Relaxed structures from a DFT study of cyclo[CH2CH2CH2CHCH] adsorbed on Si-terminated hexagonal MoSi2(10-11)

They can include metastable forms and reference structures, such as a clean host or a free molecule. Learned potentials proposed many of the starting structures, and made any amorphous part.

A slab (C5H8Mo18Si42), relaxed in rev-vdW-DF2 with the first 27 atoms held:
73
Lattice="10.3614 0 0 -1.1248 10.3002 0 0 0 25" pbc="T T F"
Si 4.466 0.665 6
Si 9.451 2.389 6.018
Si 7.545 4.098 6
Si 2.169 5.822 6.018
Si 0.262 7.532 6
Si 5.248 9.255 6.018
Si 1.502 1.751 6.596
Si 4.58 5.184 6.596
Si 7.659 8.617 6.596
Si 7.383 1.099 7.139
Mo 5.476 2.832 7.148
Si 0.1 4.532 7.139
Mo 8.555 6.265 7.148
Si 3.179 7.965 7.139
Mo 1.273 9.699 7.148
Mo 9.818 0.487 7.717
Mo 2.536 3.92 7.717
Mo 5.614 7.354 7.717
Si 3.408 1.566 8.296
Mo 8.417 3.292 8.287
Si 6.487 4.999 8.296
Mo 1.134 6.726 8.287
Si -0.796 8.433 8.296
Mo 4.213 10.159 8.287
Si 0.491 2.657 8.839
Si 3.57 6.09 8.839
Si 6.649 9.524 8.839
Si 1.385 0.37 9.377
Si 6.365 2.121 9.418
Si 4.463 3.808 9.373
Si 9.432 5.519 9.426
Si 7.547 7.239 9.377
Si 2.163 8.974 9.422
Si 8.762 1.48 10.075
Si 1.483 4.91 10.088
Si 4.56 8.339 10.067
Mo 2.338 2.559 10.477
Mo 5.411 5.989 10.481
Si 0.085 7.687 10.519
Si 4.264 0.847 10.574
Si 7.357 4.264 10.596
Mo 8.492 9.406 10.584
Mo 6.659 0.213 11.131
Mo 9.793 3.611 11.217
Mo 2.503 7.057 11.174
Mo 5.263 3.054 11.603
Mo 8.339 6.46 11.601
Mo 1.069 9.902 11.608
Si 0.323 1.263 11.808
Si 3.404 4.716 11.832
Si 6.434 8.122 11.8
Si 0.358 5.905 12.241
Si 3.473 9.288 12.215
Si 7.64 2.383 12.26
Si 8.597 0.107 12.757
Si 3.252 1.721 12.814
Si 1.509 3.445 12.819
Si 6.297 5.161 12.825
Si 4.584 6.89 12.845
Si -0.757 8.451 12.809
C 7.7 9.736 14.544
C 8.988 8.864 14.605
H 6.796 9.137 14.742
H 0.484 1.364 14.758
H 8.758 7.873 15.029
H 0.655 9.643 15.091
H 8.462 1.467 15.378
C -0.368 9.639 15.5
C 9.025 0.545 15.599
C 0.179 0.756 15.626
H 0.527 1.282 16.527
H -0.323 9.16 16.492
H 8.675 0.173 16.578

A slab (C5H8Mo18Si42), relaxed in rev-vdW-DF2 with the first 27 atoms held:
73
Lattice="10.3614 0 0 -1.1248 10.3002 0 0 0 25" pbc="T T F"
Si 4.466 0.665 6
Si 9.451 2.389 6.018
Si 7.545 4.098 6
Si 2.169 5.822 6.018
Si 0.262 7.532 6
Si 5.248 9.255 6.018
Si 1.502 1.751 6.596
Si 4.58 5.184 6.596
Si 7.659 8.617 6.596
Si 7.383 1.099 7.139
Mo 5.476 2.832 7.148
Si 0.1 4.532 7.139
Mo 8.555 6.265 7.148
Si 3.179 7.965 7.139
Mo 1.273 9.699 7.148
Mo 9.818 0.487 7.717
Mo 2.536 3.92 7.717
Mo 5.614 7.354 7.717
Si 3.408 1.566 8.296
Mo 8.417 3.292 8.287
Si 6.487 4.999 8.296
Mo 1.134 6.726 8.287
Si -0.796 8.433 8.296
Mo 4.213 10.159 8.287
Si 0.491 2.657 8.839
Si 3.57 6.09 8.839
Si 6.649 9.524 8.839
Si 1.384 0.375 9.373
Si 6.352 2.086 9.425
Si 4.467 3.808 9.379
Si 9.448 5.54 9.421
Si 7.545 7.236 9.374
Si 2.16 8.986 9.418
Si 8.765 1.476 10.087
Si 1.484 4.906 10.071
Si 4.558 8.347 10.072
Mo 2.332 2.555 10.481
Si 7.367 4.251 10.515
Mo 8.494 9.423 10.48
Si 4.277 0.83 10.59
Mo 5.417 5.976 10.586
Si 0.064 7.711 10.573
Mo 2.461 7.078 11.142
Mo 6.711 0.177 11.216
Mo 9.785 3.624 11.178
Mo 5.257 3.025 11.601
Mo 8.354 6.463 11.604
Mo 1.056 9.919 11.602
Si 0.318 1.277 11.833
Si 3.358 4.691 11.817
Si 6.495 8.138 11.79
Si 7.639 2.469 12.24
Si 0.395 5.856 12.217
Si 3.431 9.261 12.255
Si 8.787 0.003 12.833
Si 3.212 1.72 12.821
Si 1.5 3.446 12.84
Si 6.537 4.997 12.809
Si 4.407 6.987 12.751
Si 9.405 8.581 12.815
C 5.965 5.462 14.601
C 4.823 6.53 14.559
H 4.881 3.567 14.761
H 2.928 5.432 14.786
H 5.189 7.471 15.004
H 6.851 5.887 15.102
C 5.391 4.29 15.424
C 3.664 5.959 15.415
H 3.124 6.755 15.949
H 6.178 3.739 15.961
C 4.356 4.95 16.343
H 3.652 4.227 16.782
H 4.86 5.478 17.17

A slab (C5H8Mo18Si42), relaxed in rev-vdW-DF2 with the first 27 atoms held:
73
Lattice="10.3614 0 0 -1.1248 10.3002 0 0 0 25" pbc="T T F"
Si 4.466 0.665 6
Si 9.451 2.389 6.018
Si 7.545 4.098 6
Si 2.169 5.822 6.018
Si 0.262 7.532 6
Si 5.248 9.255 6.018
Si 1.502 1.751 6.596
Si 4.58 5.184 6.596
Si 7.659 8.617 6.596
Si 7.383 1.099 7.139
Mo 5.476 2.832 7.148
Si 0.1 4.532 7.139
Mo 8.555 6.265 7.148
Si 3.179 7.965 7.139
Mo 1.273 9.699 7.148
Mo 9.818 0.487 7.717
Mo 2.536 3.92 7.717
Mo 5.614 7.354 7.717
Si 3.408 1.566 8.296
Mo 8.417 3.292 8.287
Si 6.487 4.999 8.296
Mo 1.134 6.726 8.287
Si -0.796 8.433 8.296
Mo 4.213 10.159 8.287
Si 0.491 2.657 8.839
Si 3.57 6.09 8.839
Si 6.649 9.524 8.839
Si 1.387 0.369 9.375
Si 6.364 2.12 9.418
Si 4.462 3.809 9.373
Si 9.431 5.519 9.425
Si 7.545 7.241 9.378
Si 2.165 8.973 9.421
Si 8.761 1.48 10.073
Si 1.483 4.909 10.087
Si 4.564 8.34 10.072
Mo 2.336 2.557 10.481
Mo 5.411 5.99 10.482
Si 0.086 7.685 10.514
Si 4.266 0.846 10.573
Si 7.356 4.263 10.592
Mo 8.494 9.407 10.584
Mo 6.661 0.212 11.136
Mo 9.789 3.612 11.215
Mo 2.503 7.057 11.178
Mo 5.26 3.054 11.603
Mo 8.338 6.459 11.6
Mo 1.07 9.898 11.606
Si 0.334 1.271 11.795
Si 3.397 4.712 11.834
Si 6.438 8.123 11.817
Si 0.358 5.902 12.24
Si 3.474 9.29 12.215
Si 7.635 2.393 12.258
Si 8.607 0.123 12.746
Si 3.249 1.717 12.815
Si 1.503 3.438 12.831
Si 6.297 5.16 12.825
Si 4.582 6.884 12.847
Si -0.75 8.429 12.803
C 7.829 9.89 14.546
C 9.016 8.874 14.591
H 9.856 1.563 14.925
H 6.908 9.404 14.912
H 0.412 10.131 14.933
H 8.659 7.916 15.005
C 9.36 0.753 15.489
C -0.29 9.511 15.518
H 8.487 1.194 15.993
H 0.306 8.753 16.048
C 0.012 0.113 16.447
H 0.626 0.859 16.975
H 8.725 9.806 17.204

A slab (C5H8Mo18Si42), relaxed in rev-vdW-DF2 with the first 27 atoms held:
73
Lattice="10.3614 0 0 -1.1248 10.3002 0 0 0 25" pbc="T T F"
Si 4.466 0.665 6
Si 9.451 2.389 6.018
Si 7.545 4.098 6
Si 2.169 5.822 6.018
Si 0.262 7.532 6
Si 5.248 9.255 6.018
Si 1.502 1.751 6.596
Si 4.58 5.184 6.596
Si 7.659 8.617 6.596
Si 7.383 1.099 7.139
Mo 5.476 2.832 7.148
Si 0.1 4.532 7.139
Mo 8.555 6.265 7.148
Si 3.179 7.965 7.139
Mo 1.273 9.699 7.148
Mo 9.818 0.487 7.717
Mo 2.536 3.92 7.717
Mo 5.614 7.354 7.717
Si 3.408 1.566 8.296
Mo 8.417 3.292 8.287
Si 6.487 4.999 8.296
Mo 1.134 6.726 8.287
Si -0.796 8.433 8.296
Mo 4.213 10.159 8.287
Si 0.491 2.657 8.839
Si 3.57 6.09 8.839
Si 6.649 9.524 8.839
Si 1.383 0.375 9.372
Si 6.352 2.087 9.425
Si 4.466 3.808 9.381
Si 9.448 5.539 9.421
Si 7.546 7.235 9.372
Si 2.159 8.984 9.417
Si 8.765 1.475 10.086
Si 1.485 4.906 10.072
Si 4.555 8.347 10.072
Mo 2.331 2.555 10.48
Si 7.367 4.25 10.52
Mo 8.494 9.423 10.48
Si 4.276 0.829 10.588
Mo 5.419 5.978 10.585
Si 0.065 7.709 10.573
Mo 2.462 7.074 11.146
Mo 6.708 0.177 11.214
Mo 9.783 3.624 11.182
Mo 5.257 3.026 11.608
Mo 8.357 6.464 11.6
Mo 1.057 9.917 11.6
Si 0.316 1.274 11.831
Si 3.356 4.687 11.822
Si 6.501 8.147 11.778
Si 7.64 2.462 12.241
Si 0.394 5.855 12.217
Si 3.431 9.261 12.255
Si 4.412 6.975 12.748
Si 8.782 0.001 12.836
Si 3.21 1.712 12.815
Si 1.492 3.438 12.84
Si 6.504 5 12.792
Si 9.408 8.582 12.811
C 6.119 5.638 14.597
C 4.872 6.57 14.568
H 3.95 3.83 14.681
H 7.024 6.192 14.889
H 2.77 5.936 14.973
H 5.119 7.556 14.997
H 6.275 3.56 15.368
C 3.777 5.866 15.416
C 4.255 4.416 15.562
C 5.781 4.517 15.602
H 3.832 3.917 16.447
H 3.729 6.354 16.404
H 6.121 4.823 16.607
